Relaxed point defects in TlS (I4/mcm)

Each is one defect in a periodic cell, named by the atoms that it adds and removes. Nearby atoms may have rearranged, and its site needn't be the most stable one. Unless it was free, the lattice is the bulk crystal's, which may come from another functional.

One Tl vacancy (S24Tl23, charge -1), relaxed in r2SCAN+rVV10:
47
Lattice="7.7605 -7.7605 0 3.8803 -3.8803 10.2826 -3.8803 -11.6408 3.4275" pbc="T T T"
Tl 3.842 -11.623 1.74
Tl 4.026 -7.765 1.705
Tl 0.077 -7.64 1.717
Tl 3.865 -3.903 1.7
Tl -0.043 -3.717 1.705
S 2.479 -16.862 3.354
S 1.306 -12.962 3.393
S 2.538 -9.083 3.368
S 1.324 -5.175 3.362
S 5.221 -14.192 3.488
S 6.35 -10.262 3.471
S -1.387 -10.241 3.459
S 5.238 -6.373 3.454
Tl 7.758 -7.759 4.742
Tl 3.823 -15.642 5.132
Tl -0.109 -11.681 5.131
Tl 7.756 -11.637 5.132
Tl -0.048 -7.785 5.133
Tl 3.843 -7.746 5.127
Tl 3.816 -11.699 5.159
S 5.282 -16.892 6.812
S 6.394 -13.008 6.83
S 1.322 -10.33 6.832
S 5.234 -9.135 6.789
S 2.546 -14.226 6.877
S -1.357 -13.059 6.864
S 9.11 -10.319 6.864
S 2.543 -6.43 6.9
Tl 7.845 -15.562 8.564
Tl 3.977 -15.542 8.563
Tl -0.025 -11.672 8.561
Tl 3.856 -11.669 8.566
Tl 7.738 -11.663 8.56
Tl 3.971 -7.796 8.559
Tl 0.022 -15.529 8.75
Tl 3.876 -3.903 8.942
S 9.112 -13.054 10.241
S 6.446 -18.038 10.288
S 2.568 -16.843 10.267
S 5.268 -14.139 10.292
S 1.382 -12.984 10.259
S 6.461 -10.295 10.314
S 2.554 -9.078 10.278
S 5.285 -6.401 10.271
Tl 3.909 -19.372 11.809
Tl 7.811 -19.396 11.995
Tl 3.835 -15.43 11.995

One Tl vacancy (S24Tl23, charge -3), relaxed in r2SCAN+rVV10:
47
Lattice="7.7605 -7.7605 0 3.8803 -3.8803 10.2826 -3.8803 -11.6408 3.4275" pbc="T T T"
Tl 4.062 -11.69 1.722
Tl 3.937 -7.752 1.736
Tl 0.14 -3.729 1.713
Tl -0.017 -7.621 1.758
S 2.398 -17.022 3.268
S 5.4 -14.001 3.302
S 1.342 -12.97 3.325
S -1.318 -10.328 3.381
S 2.516 -9.137 3.355
S 1.418 -5.213 3.373
S 6.452 -10.289 3.451
S 5.2 -6.42 3.537
Tl 0.51 -15.545 5.139
Tl 3.871 -12.121 5.147
Tl 0.01 -11.691 5.125
Tl 7.772 -11.748 5.116
Tl 7.75 -7.77 5.142
Tl 3.892 -18.838 5.162
Tl -0.534 -7.835 5.165
Tl 3.72 -7.849 5.163
S 9.07 -10.359 6.835
S 5.195 -9.141 6.816
S -1.345 -13.002 6.862
S 6.379 -13.024 6.877
S 1.324 -10.331 6.881
S 2.48 -6.441 6.886
S 2.407 -14.05 6.989
S 5.439 -17.079 7.061
Tl 3.923 -15.535 8.285
Tl 7.744 -15.595 8.603
Tl 0.106 -15.398 8.589
Tl 3.7 -11.73 8.587
Tl -0.092 -11.607 8.648
Tl 7.703 -11.636 8.594
Tl 7.809 -7.834 8.56
Tl 3.947 -7.739 8.559
Tl 3.807 -3.844 8.562
S 2.547 -16.848 10.13
S 5.221 -14.152 10.141
S 5.301 -6.325 10.23
S 9.133 -12.961 10.266
S 6.435 -10.262 10.329
S 2.632 -9.041 10.309
S 6.411 -18.057 10.445
S 1.302 -12.934 10.379
Tl 3.892 -15.502 11.835
Tl 7.772 -19.373 12.273

One Tl vacancy (S24Tl23, charge -2, atomic moments summing to 0.7 μB), relaxed in r2SCAN+rVV10:
47
Lattice="7.7605 -7.7605 0 3.8803 -3.8803 10.2826 -3.8803 -11.6408 3.4275" pbc="T T T"
Tl 4.089 -11.687 1.735
Tl 3.927 -7.763 1.724
Tl 0.152 -3.712 1.696
Tl -0.013 -7.594 1.775
S 2.401 -17.008 3.28
S 5.416 -14.02 3.331
S 1.339 -12.98 3.334
S 2.496 -9.132 3.343
S -1.308 -10.319 3.402
S 6.457 -10.276 3.441
S 1.426 -5.207 3.357
S 5.199 -6.418 3.519
Tl 0.56 -15.555 5.131
Tl 7.764 -11.757 5.102
Tl 0.006 -11.703 5.145
Tl 3.706 -7.841 5.15
Tl 7.723 -7.777 5.135
Tl 3.888 -18.823 5.16
Tl 3.862 -12.182 5.154
Tl -0.544 -7.846 5.194
S 9.087 -10.359 6.811
S 5.177 -9.162 6.791
S -1.357 -13.014 6.878
S 6.369 -13.012 6.87
S 1.329 -10.335 6.894
S 2.488 -6.422 6.89
S 2.408 -14.039 6.999
S 5.413 -17.089 7.061
Tl 3.913 -15.537 8.31
Tl 7.826 -7.828 8.542
Tl 3.957 -7.746 8.544
Tl 7.734 -15.584 8.6
Tl 0.077 -15.413 8.567
Tl 3.69 -11.727 8.603
Tl 7.712 -11.615 8.578
Tl 3.822 -3.841 8.588
Tl -0.101 -11.608 8.652
S 2.534 -16.839 10.149
S 5.226 -14.148 10.148
S 9.124 -12.969 10.249
S 5.319 -6.331 10.204
S 6.434 -10.251 10.323
S 2.627 -9.036 10.296
S 1.297 -12.95 10.377
S 6.426 -18.042 10.46
Tl 3.897 -15.494 11.849
Tl 7.79 -19.375 12.272

One S vacancy (S23Tl24, charge -2), loosely relaxed in r2SCAN+rVV10:
47
Lattice="7.7605 -7.7605 0 3.8803 -3.8803 10.2826 -3.8803 -11.6408 3.4275" pbc="T T T"
Tl 4.053 -7.589 1.564
Tl 0.013 -3.744 1.635
Tl 3.926 -11.386 1.676
Tl 0.28 -7.56 1.684
S 2.591 -9.033 3.252
S 1.359 -5.17 3.321
S 1.382 -12.945 3.403
S 6.353 -10.296 3.385
S 5.28 -6.312 3.433
S 2.715 -16.691 3.465
S -1.369 -10.296 3.492
Tl 0.035 -15.538 5.032
Tl 3.899 -7.709 5.042
Tl 3.884 -19.297 5.094
Tl 7.639 -11.776 5.093
Tl 0.143 -7.94 5.12
Tl 7.787 -7.868 5.108
Tl 4.019 -15.351 5.167
Tl -0.006 -11.698 5.166
Tl 3.738 -11.456 5.183
Tl 3.839 -3.854 5.182
S 5.897 -13.498 5.939
S 5.233 -9.143 6.72
S -1.382 -13.091 6.796
S 8.968 -10.422 6.767
S 2.479 -6.489 6.797
S 5.254 -16.944 6.859
S 2.455 -14.253 6.951
S 1.274 -10.354 6.954
Tl 7.196 -12.168 8.476
Tl 3.931 -7.807 8.481
Tl 3.524 -3.688 8.548
Tl 7.668 -15.757 8.615
Tl 3.861 -15.669 8.584
Tl 3.621 -11.883 8.615
Tl -0.163 -11.804 8.667
S 6.334 -18.025 10.191
S 1.375 -13.068 10.186
S 2.553 -9.094 10.223
S 5.239 -6.373 10.17
S 2.51 -16.945 10.32
S 5.196 -14.196 10.283
S 9.244 -13.042 10.404
S 6.35 -10.163 10.414
Tl 4.232 -19.599 11.955
Tl 3.797 -15.513 12.011
Tl 8.41 -18.803 12.105

One S vacancy (S23Tl24, charge -4), loosely relaxed in r2SCAN+rVV10:
47
Lattice="7.7605 -7.7605 0 3.8803 -3.8803 10.2826 -3.8803 -11.6408 3.4275" pbc="T T T"
Tl 4.004 -7.777 1.655
Tl -0.069 -3.646 1.68
Tl 3.888 -11.496 1.821
Tl -0.025 -7.925 1.865
S 1.575 -5.459 2.7
S 2.508 -9.127 3.35
S 1.43 -12.951 3.366
S 2.624 -16.799 3.473
S -1.32 -10.381 3.483
S 6.352 -10.443 3.523
S 5.213 -6.412 3.463
Tl 3.842 -19.031 5.039
Tl 0.425 -15.513 5.015
Tl 4.326 -14.972 4.982
Tl 7.778 -8.078 4.984
Tl 3.806 -7.753 5.102
Tl 8.216 -12.188 5.175
Tl 0.123 -11.711 5.176
Tl 4.186 -11.674 5.38
Tl -0.068 -7.932 5.355
S 9.17 -10.124 6.75
S 5.311 -17.037 6.806
S -1.32 -13.045 6.802
S 5.195 -9.136 6.783
S 6.258 -13.297 6.86
S 1.32 -10.301 6.937
S 2.439 -6.509 6.851
S 2.474 -14.205 7.026
Tl 3.925 -15.742 8.462
Tl 0.066 -15.386 8.526
Tl 7.166 -11.263 8.478
Tl 3.44 -3.496 8.522
Tl 3.895 -7.806 8.568
Tl 7.607 -15.368 8.744
Tl 3.603 -11.954 8.722
Tl -0.225 -11.609 8.654
S 1.254 -13.067 10.149
S 2.459 -16.989 10.201
S 9.015 -13.018 10.237
S 5.217 -6.366 10.211
S 6.242 -17.948 10.263
S 5.107 -14.259 10.312
S 2.5 -9.07 10.292
S 6.1 -10.019 10.982
Tl 4.333 -19.581 11.899
Tl 3.708 -15.691 11.962
Tl 8.269 -18.878 12.083

One interstitial Tl atom (S24Tl25, charge +1), loosely relaxed in r2SCAN+rVV10:
49
Lattice="7.7605 -7.7605 0 3.8803 -3.8803 10.2826 -3.8803 -11.6408 3.4275" pbc="T T T"
Tl 3.895 -7.781 1.747
Tl -0.175 -3.813 1.751
Tl 3.666 -3.818 3.115
S 2.469 -9.091 3.426
S 1.156 -5.299 3.398
S 2.603 -16.909 3.462
S 5.221 -14.122 3.508
S 1.405 -12.81 3.47
S -1.424 -10.253 3.498
S 6.376 -10.211 3.549
S 5.238 -6.451 3.49
Tl 0.042 -15.402 3.718
Tl 3.83 -11.596 5.129
Tl -0.05 -7.735 5.114
Tl 3.892 -19.333 5.166
Tl 3.822 -15.425 5.206
Tl 7.674 -11.688 5.179
Tl 0.011 -11.527 5.202
Tl 3.787 -7.774 5.17
Tl 3.954 -3.955 5.969
S 5.189 -9.152 6.84
S 5.217 -16.842 6.856
S 6.332 -13.06 6.871
S -1.457 -12.815 6.901
S 9.135 -10.456 6.911
S 1.371 -10.246 6.945
S 2.491 -6.456 6.938
S 2.542 -14.107 6.979
Tl 7.837 -8.017 7.752
Tl 3.863 -19.279 8.24
Tl 7.78 -15.569 8.557
Tl 3.948 -15.489 8.628
Tl 7.663 -11.771 8.614
Tl 3.875 -11.657 8.556
Tl 0.013 -11.604 8.637
Tl 3.913 -7.815 8.61
Tl 3.753 -3.882 8.937
S 2.581 -16.88 10.323
S 1.37 -13.012 10.288
S 9.118 -13.028 10.312
S 6.37 -10.363 10.319
S 2.488 -9.122 10.296
S 6.446 -18.044 10.395
S 5.262 -14.155 10.36
S 5.096 -6.333 10.351
Tl 3.9 -11.593 11.948
Tl 7.698 -15.536 11.969
Tl 3.816 -15.439 12.046
Tl 7.863 -19.408 12.057

One interstitial S atom (S25Tl24, charge +2), loosely relaxed in r2SCAN+rVV10:
49
Lattice="7.7605 -7.7605 0 3.8803 -3.8803 10.2826 -3.8803 -11.6408 3.4275" pbc="T T T"
Tl 3.861 -4.027 1.374
Tl -0.569 -3.682 1.515
Tl 3.818 -7.903 1.742
Tl 3.587 -11.798 1.833
Tl -0.061 -7.794 1.838
S 2.518 -16.941 3.45
S 5.189 -14.165 3.443
S 1.302 -12.997 3.367
S -1.419 -10.291 3.422
S 5.137 -6.428 3.413
S 1.404 -4.294 3.42
S 1.458 -2.184 3.375
S 6.031 -10.31 3.468
S 2.423 -9.154 3.47
Tl 3.816 -19.239 5.01
Tl 0.241 -11.322 4.984
Tl 3.81 -7.791 5.135
Tl 3.835 -15.517 5.157
Tl 3.785 -11.736 5.29
Tl -0.084 -7.571 5.262
Tl 7.338 -11.386 5.354
S 5.287 -9.19 6.722
S 5.324 -16.892 6.778
S -0.496 -13.23 6.78
S 6.37 -13.086 6.948
S 9.056 -10.32 6.921
S 1.4 -10.175 6.881
S 2.511 -6.509 6.915
S 2.581 -14.231 6.953
Tl 3.77 -19.233 8.429
Tl 7.819 -7.9 8.374
Tl 3.998 -7.919 8.52
Tl 3.802 -4.09 8.455
Tl 0.245 -15.648 8.584
Tl 4.085 -15.538 8.57
Tl 7.836 -11.732 8.643
Tl 4.039 -11.774 8.674
Tl 0.278 -11.551 8.702
Tl 7.845 -15.557 8.751
S 2.553 -16.962 10.167
S 2.491 -9.271 10.152
S 6.42 -18.194 10.294
S 6.373 -10.426 10.302
S 5.094 -6.469 10.275
S 5.216 -14.193 10.4
S 1.476 -13.066 10.359
S 9.17 -13.07 10.352
Tl 7.809 -19.529 12.041
Tl 3.703 -15.614 11.962

One interstitial S atom (S25Tl24, charge -2), relaxed in r2SCAN+rVV10:
49
Lattice="7.7605 -7.7605 0 3.8803 -3.8803 10.2826 -3.8803 -11.6408 3.4275" pbc="T T T"
Tl 7.626 -7.628 1.571
Tl 3.629 -4.189 1.611
Tl 3.906 -8.154 1.676
Tl -0.238 -3.882 1.685
Tl -0.006 -7.866 1.809
S 1.316 -13.139 3.21
S 1.36 -1.656 3.342
S 2.386 -16.86 3.4
S -1.546 -10.312 3.413
S 6.153 -10.293 3.432
S 1.203 -5.311 3.368
S 5.154 -14.205 3.46
S 2.286 -9.37 3.503
S 5.101 -6.378 3.5
Tl 0.606 -11.053 4.943
Tl 3.672 -15.483 5.145
Tl 7.912 -11.43 5.061
Tl 3.663 -7.807 5.062
Tl -0.201 -7.581 5.244
Tl 7.514 -7.592 5.152
Tl 4.056 -11.642 5.255
S -0.508 -13.075 6.671
S 6.439 -12.893 6.721
S 5.187 -9.125 6.734
S 5.126 -16.894 6.777
S 2.485 -6.404 6.844
S 9.156 -10.216 6.925
S 2.562 -14.116 6.96
S 1.582 -9.992 7.239
Tl 0.094 -15.6 8.486
Tl 7.76 -11.598 8.54
Tl 3.913 -7.792 8.502
Tl 3.854 -3.966 8.501
Tl 3.996 -15.487 8.597
Tl 0.187 -11.515 8.627
Tl 7.829 -15.452 8.663
Tl 3.972 -11.604 8.664
S 9.265 -13.088 9.94
S 2.431 -16.807 10.201
S 6.355 -10.333 10.221
S 2.473 -9.148 10.18
S 5.161 -6.469 10.25
S 6.386 -18.152 10.289
S 1.403 -13.024 10.327
S 5.216 -14.207 10.409
Tl 3.868 -19.362 11.949
Tl 7.763 -19.523 12.011
Tl 7.512 -15.753 12.079
Tl 3.677 -15.585 12.052

One interstitial S atom (S25Tl24, charge -4), loosely relaxed in r2SCAN+rVV10:
49
Lattice="7.7605 -7.7605 0 3.8803 -3.8803 10.2826 -3.8803 -11.6408 3.4275" pbc="T T T"
Tl 3.536 -4.155 1.523
Tl 7.677 -7.688 1.582
Tl 3.866 -7.839 1.663
Tl -0.352 -3.716 1.725
Tl -0.126 -7.486 1.753
S 2.383 -9.171 3.189
S 1.385 -12.908 3.259
S 2.424 -16.864 3.379
S 5.155 -14.191 3.428
S 1.364 -1.667 3.395
S 5.067 -6.52 3.502
S -1.405 -10.296 3.583
S 1.44 -5.381 3.64
S 6.066 -10.064 3.928
Tl 7.817 -11.561 5.032
Tl 3.743 -15.536 5.096
Tl 0.383 -11.446 5.055
Tl -0.101 -7.639 5.142
Tl 3.894 -4.108 5.124
Tl 4.074 -11.741 5.216
Tl 3.573 -8.074 5.213
Tl 7.507 -7.731 5.232
S 1.707 -9.908 6.479
S -0.508 -13.404 6.594
S 5.192 -16.949 6.743
S 6.41 -13.015 6.802
S 2.517 -14.262 6.902
S 9.115 -10.269 6.886
S 5.233 -9.113 6.934
S 2.545 -6.415 6.965
Tl 4.011 -15.586 8.547
Tl 7.74 -11.635 8.488
Tl 3.917 -3.941 8.483
Tl 7.928 -15.552 8.553
Tl 3.787 -11.674 8.556
Tl 0.144 -11.29 8.571
Tl 3.955 -7.8 8.702
S 2.333 -9.408 9.872
S 5.368 -6.249 10.072
S 9.104 -13.02 10.196
S 6.269 -10.447 10.219
S 2.532 -16.787 10.261
S 5.242 -14.142 10.261
S 1.465 -13.137 10.524
S 6.211 -17.88 10.639
Tl 7.697 -19.483 11.885
Tl 3.871 -19.227 11.948
Tl 7.665 -15.668 12.046
Tl 3.752 -15.331 11.985

One interstitial S atom (S25Tl24, charge -1, atomic moments summing to 0.6 μB), loosely relaxed in r2SCAN+rVV10:
49
Lattice="7.7605 -7.7605 0 3.8803 -3.8803 10.2826 -3.8803 -11.6408 3.4275" pbc="T T T"
Tl 7.605 -7.66 1.531
Tl 3.629 -4.133 1.596
Tl 3.851 -8.02 1.687
Tl -0.237 -3.938 1.681
Tl -0.048 -7.843 1.822
S 1.31 -13.052 3.256
S 2.384 -16.851 3.388
S 6.185 -10.317 3.399
S 5.113 -6.456 3.426
S 1.214 -5.319 3.36
S 1.329 -1.673 3.356
S 5.147 -14.217 3.463
S -1.451 -10.29 3.488
S 2.362 -9.268 3.463
Tl 0.507 -11.197 4.959
Tl 7.917 -11.438 5.067
Tl 3.708 -7.806 5.117
Tl 3.678 -15.505 5.153
Tl 4.048 -11.646 5.222
Tl -0.16 -7.571 5.237
Tl 7.584 -7.583 5.15
S -0.518 -13.094 6.719
S 6.429 -12.888 6.726
S 5.133 -16.916 6.776
S 5.216 -9.136 6.769
S 2.508 -6.377 6.893
S 2.554 -14.113 6.962
S 9.153 -10.22 6.964
S 1.549 -10.049 7.025
Tl 0.129 -15.597 8.459
Tl 7.729 -11.609 8.54
Tl 3.915 -7.811 8.527
Tl 3.801 -3.966 8.472
Tl 4.011 -15.493 8.579
Tl 7.818 -15.461 8.639
Tl 0.221 -11.491 8.641
Tl 3.969 -11.654 8.654
S 9.133 -13.075 10.103
S 2.431 -9.185 10.138
S 2.428 -16.794 10.203
S 6.402 -18.104 10.285
S 1.4 -13.055 10.336
S 6.332 -10.377 10.287
S 5.148 -6.495 10.294
S 5.239 -14.188 10.38
Tl 3.867 -19.343 11.925
Tl 7.756 -19.504 12.001
Tl 3.693 -15.523 12.003
Tl 7.572 -15.712 12.078

One interstitial S atom (S25Tl24, charge -3, atomic moments summing to 0.7 μB), loosely relaxed in r2SCAN+rVV10:
49
Lattice="7.7605 -7.7605 0 3.8803 -3.8803 10.2826 -3.8803 -11.6408 3.4275" pbc="T T T"
Tl 7.654 -7.689 1.572
Tl 3.503 -4.046 1.568
Tl 3.846 -7.848 1.668
Tl -0.327 -3.799 1.707
Tl -0.123 -7.572 1.774
S 1.352 -12.936 3.231
S 2.408 -9.177 3.252
S 2.361 -16.85 3.411
S 5.139 -14.194 3.417
S 1.365 -1.655 3.406
S -1.413 -10.304 3.55
S 5.083 -6.49 3.462
S 1.423 -5.38 3.601
S 6.1 -10.111 3.844
Tl 0.347 -11.458 5.025
Tl 3.718 -15.511 5.105
Tl 7.842 -11.565 5.052
Tl -0.128 -7.644 5.145
Tl 3.938 -4.078 5.097
Tl 4.068 -11.683 5.207
Tl 3.617 -7.966 5.171
Tl 7.518 -7.715 5.186
S 1.63 -9.929 6.471
S 5.177 -16.937 6.727
S -0.498 -13.223 6.768
S 6.409 -12.992 6.822
S 2.545 -14.227 6.94
S 9.123 -10.267 6.891
S 5.199 -9.133 6.872
S 2.539 -6.425 6.954
Tl 7.743 -11.598 8.51
Tl 3.862 -3.983 8.484
Tl 4.017 -15.599 8.559
Tl 7.876 -15.493 8.557
Tl 3.919 -11.732 8.592
Tl 0.428 -11.254 8.667
Tl 3.933 -7.848 8.662
S 2.308 -9.404 9.939
S 5.332 -6.317 10.087
S 2.498 -16.821 10.244
S 9.074 -13.026 10.193
S 6.303 -10.376 10.249
S 5.249 -14.161 10.289
S 6.282 -18.014 10.448
S 1.435 -13.156 10.529
Tl 7.677 -19.518 11.945
Tl 3.872 -19.218 11.925
Tl 7.645 -15.677 12.037
Tl 3.705 -15.375 11.961

Tl in place of one S atom (S23Tl25, charge +1), loosely relaxed in r2SCAN+rVV10:
48
Lattice="7.7605 -7.7605 0 3.8803 -3.8803 10.2826 -3.8803 -11.6408 3.4275" pbc="T T T"
Tl 3.431 -4.006 1.558
Tl -0.223 -3.738 1.636
Tl 4.042 -7.888 1.706
Tl 0.167 -7.85 1.704
S 1.111 -5.228 3.343
S 1.36 -13.067 3.394
S -1.335 -10.333 3.408
S 2.552 -9.135 3.417
S 5.227 -6.369 3.388
S 6.239 -10.4 3.521
Tl 5.661 -13.591 4.104
Tl 3.846 -3.976 5.036
Tl 3.898 -19.141 5.055
Tl -0.06 -11.787 5.112
Tl 3.863 -7.672 5.12
Tl 7.97 -11.395 5.163
Tl 0.08 -8.002 5.25
Tl 2.871 -15.47 5.261
Tl 3.615 -11.381 5.361
S 5.176 -16.716 6.605
S 5.278 -9.104 6.728
S 6.542 -12.939 6.811
S 1.277 -10.271 6.757
S -1.391 -13.012 6.868
S 9.277 -10.227 6.929
S 2.492 -6.473 6.893
S 2.277 -13.885 7.672
Tl 3.881 -19.25 8.474
Tl 4.136 -15.587 8.539
Tl 3.947 -7.868 8.53
Tl 3.941 -3.996 8.482
Tl 7.783 -15.534 8.604
Tl 4.18 -11.596 8.613
Tl 7.919 -11.635 8.59
Tl -0.132 -11.528 8.576
S 1.65 -13.138 9.6
S 2.572 -16.891 10.155
S 9.173 -13.132 10.248
S 2.501 -9.157 10.216
S 6.379 -18.033 10.288
S 6.46 -10.414 10.348
S 5.183 -6.418 10.278
S 5.303 -14.209 10.389
Tl 4.18 -19.474 11.928
Tl 3.807 -15.633 11.967
Tl 7.55 -15.621 11.976
Tl 8.203 -19.549 12.103
S 6.306 -21.008 13.437

Tl in place of one S atom (S23Tl25, charge -1), relaxed in r2SCAN+rVV10:
48
Lattice="7.7605 -7.7605 0 3.8803 -3.8803 10.2826 -3.8803 -11.6408 3.4275" pbc="T T T"
Tl 0.179 -3.601 1.645
Tl 4.027 -7.668 1.666
S 1.362 -5.198 3.322
S 2.348 -17.023 3.402
S 1.355 -12.988 3.386
S -1.331 -10.309 3.448
S 2.556 -9.049 3.374
Tl 5.982 -13.42 3.474
S 6.478 -10.262 3.451
S 5.268 -6.347 3.453
Tl 4.035 -15.33 5.024
Tl 0.275 -15.581 5.115
Tl -0.06 -11.781 5.145
Tl 3.859 -7.624 5.134
Tl 3.853 -19.114 5.166
Tl 8.06 -11.484 5.16
Tl 3.761 -11.402 5.257
Tl 0.081 -8.001 5.252
S 6.399 -12.997 6.623
S 5.15 -9.146 6.768
S 5.28 -17.063 6.933
S -1.434 -13.049 6.861
S 1.276 -10.344 6.855
S 2.398 -6.475 6.864
S 2.389 -14.192 6.982
S 9.115 -10.309 7.086
Tl 3.861 -15.637 8.474
Tl 3.793 -7.87 8.538
Tl 7.61 -15.679 8.626
Tl 0.109 -15.389 8.617
Tl 3.59 -11.904 8.604
Tl 7.52 -11.79 8.561
Tl -0.173 -11.65 8.642
Tl 7.875 -7.876 8.607
Tl 3.762 -3.775 8.638
Tl 3.895 -19.344 8.664
S 1.286 -13.096 10.138
S 5.276 -6.377 10.075
S 6.256 -17.984 10.246
S 2.446 -16.909 10.227
S 5.173 -14.213 10.272
S 9.011 -13.09 10.257
S 6.307 -10.358 10.342
S 2.537 -9.049 10.409
Tl 4.063 -11.712 11.945
Tl 3.77 -15.6 11.96
Tl 7.631 -15.365 11.964
Tl 7.97 -19.233 12.108

S in place of one Tl atom (S25Tl23, charge +1), relaxed in r2SCAN+rVV10:
48
Lattice="7.7605 -7.7605 0 3.8803 -3.8803 10.2826 -3.8803 -11.6408 3.4275" pbc="T T T"
Tl 3.768 -11.62 1.739
Tl -0.09 -3.781 1.742
Tl 3.771 -3.817 1.669
Tl 0.378 -7.766 1.84
Tl 4.096 -7.764 1.759
S 1.369 -12.961 3.289
S -1.398 -10.263 3.323
S 2.578 -9.116 3.397
S 1.253 -5.211 3.42
S 2.627 -16.63 3.53
S 6.275 -10.351 3.528
S 5.248 -6.381 3.543
S 4.837 -14.161 3.988
S 3.611 -15.478 4.824
Tl 0.016 -11.632 4.986
Tl 3.987 -19.253 5.133
Tl 7.654 -7.775 5.072
Tl 3.67 -4.024 5.104
Tl 7.693 -11.671 5.207
Tl -0.339 -7.836 5.242
Tl 3.787 -7.714 5.188
Tl 3.781 -11.463 5.353
S -1.423 -12.987 6.628
S 1.217 -10.192 6.73
S 5.305 -17.019 6.824
S 5.286 -9.081 6.813
S 6.39 -13.03 6.941
S 9.085 -10.283 6.891
S 2.462 -6.472 6.974
S 2.259 -13.967 7.366
Tl 3.958 -15.649 8.406
Tl -0.313 -11.512 8.39
Tl 3.881 -4.028 8.486
Tl 7.748 -11.674 8.612
Tl 3.951 -7.83 8.605
Tl 7.788 -15.575 8.715
Tl 4.008 -11.537 8.719
S 1.572 -13.262 9.215
S 2.54 -16.939 10.193
S 5.213 -14.198 10.193
S 9.227 -12.972 10.261
S 2.543 -9.142 10.325
S 5.208 -6.381 10.307
S 6.462 -18.167 10.371
S 6.514 -10.288 10.394
Tl 0.81 -11.792 11.709
Tl 4.195 -19.367 11.922
Tl 3.819 -15.516 11.871

S in place of one Tl atom (S25Tl23, charge -1), loosely relaxed in r2SCAN+rVV10:
48
Lattice="7.7605 -7.7605 0 3.8803 -3.8803 10.2826 -3.8803 -11.6408 3.4275" pbc="T T T"
Tl 0.206 -3.883 1.726
Tl -0.21 -7.771 1.839
Tl 3.851 -7.542 1.76
Tl 3.943 -11.333 1.857
S 1.398 -12.985 3.278
S -1.329 -10.332 3.337
S 6.445 -10.432 3.437
S 2.52 -9.087 3.356
S 2.816 -16.851 3.518
S 1.386 -5.325 3.451
S 5.229 -6.396 3.568
S 5.218 -14.479 3.691
S 4.193 -15.914 4.736
Tl 0.06 -11.698 5.021
Tl 3.992 -19.352 5.123
Tl 0.544 -15.465 5.134
Tl 7.622 -8.01 5.095
Tl 3.895 -3.937 5.134
Tl 7.77 -11.804 5.181
Tl 3.845 -7.902 5.182
Tl 3.887 -12.075 5.251
Tl -0.053 -7.977 5.332
S -1.331 -13.083 6.68
S 1.38 -10.362 6.764
S 2.481 -6.433 6.813
S 6.372 -13.057 6.92
S 9.041 -10.322 6.891
S 2.335 -13.948 7.042
S 5.186 -9.133 6.959
S 5.461 -17.177 7.299
Tl 3.805 -15.447 8.317
Tl 0.1 -11.886 8.45
Tl 7.648 -11.63 8.618
Tl 3.802 -7.668 8.595
Tl 7.595 -7.689 8.562
Tl 3.729 -11.639 8.732
Tl 7.858 -15.41 8.757
S 6.09 -17.808 9.243
S 2.554 -16.891 10.138
S 5.236 -14.178 10.149
S 6.387 -10.167 10.296
S 5.269 -6.357 10.25
S 1.213 -12.811 10.435
S 9.109 -12.841 10.362
S 2.528 -9.036 10.356
Tl 7.239 -18.671 11.788
Tl 3.862 -15.505 11.831
Tl -0.018 -15.228 11.906

S in place of one Tl atom (S25Tl23, charge -3), loosely relaxed in r2SCAN+rVV10:
48
Lattice="7.7605 -7.7605 0 3.8803 -3.8803 10.2826 -3.8803 -11.6408 3.4275" pbc="T T T"
Tl 0.202 -7.73 1.74
Tl 4.1 -7.662 1.727
Tl 0.037 -3.629 1.744
Tl 3.821 -11.538 1.784
S 1.335 -12.982 3.309
S 2.601 -9.029 3.316
S -1.309 -10.324 3.404
S 1.33 -5.183 3.376
S 6.43 -10.242 3.551
S 5.274 -6.323 3.562
S 4.748 -14.69 3.929
S 3.052 -15.674 4.601
Tl -0.079 -15.441 5.135
Tl 0.059 -11.706 5.118
Tl 4.079 -18.992 5.153
Tl 3.838 -11.723 5.199
Tl 7.866 -11.642 5.189
Tl -0.202 -7.968 5.17
Tl 3.779 -7.719 5.163
S -1.565 -13.22 6.367
S 1.499 -10.188 6.578
S 6.402 -13.013 6.821
S 5.202 -9.158 6.767
S 2.483 -6.456 6.936
S 9.127 -10.325 6.977
S 5.515 -17.114 7.068
S 2.464 -13.907 7.104
Tl 4.01 -15.502 8.239
Tl -0.241 -11.643 8.463
Tl 3.98 -4.019 8.509
Tl 3.913 -19.352 8.586
Tl 7.777 -15.721 8.634
Tl 0.203 -15.164 8.582
Tl 7.645 -11.732 8.611
Tl 3.879 -7.924 8.567
Tl 3.521 -11.706 8.665
S 2.589 -16.818 10.088
S 5.306 -14.158 10.181
S 5.251 -6.456 10.151
S 9.165 -12.982 10.268
S 6.443 -10.289 10.344
S 2.513 -9.065 10.444
S 1.628 -13.126 10.582
S 6.341 -17.774 10.653
Tl 7.929 -19.307 11.757
Tl 3.89 -15.487 11.861
Tl 3.998 -19.365 11.956
S 6.449 -20.922 13.377
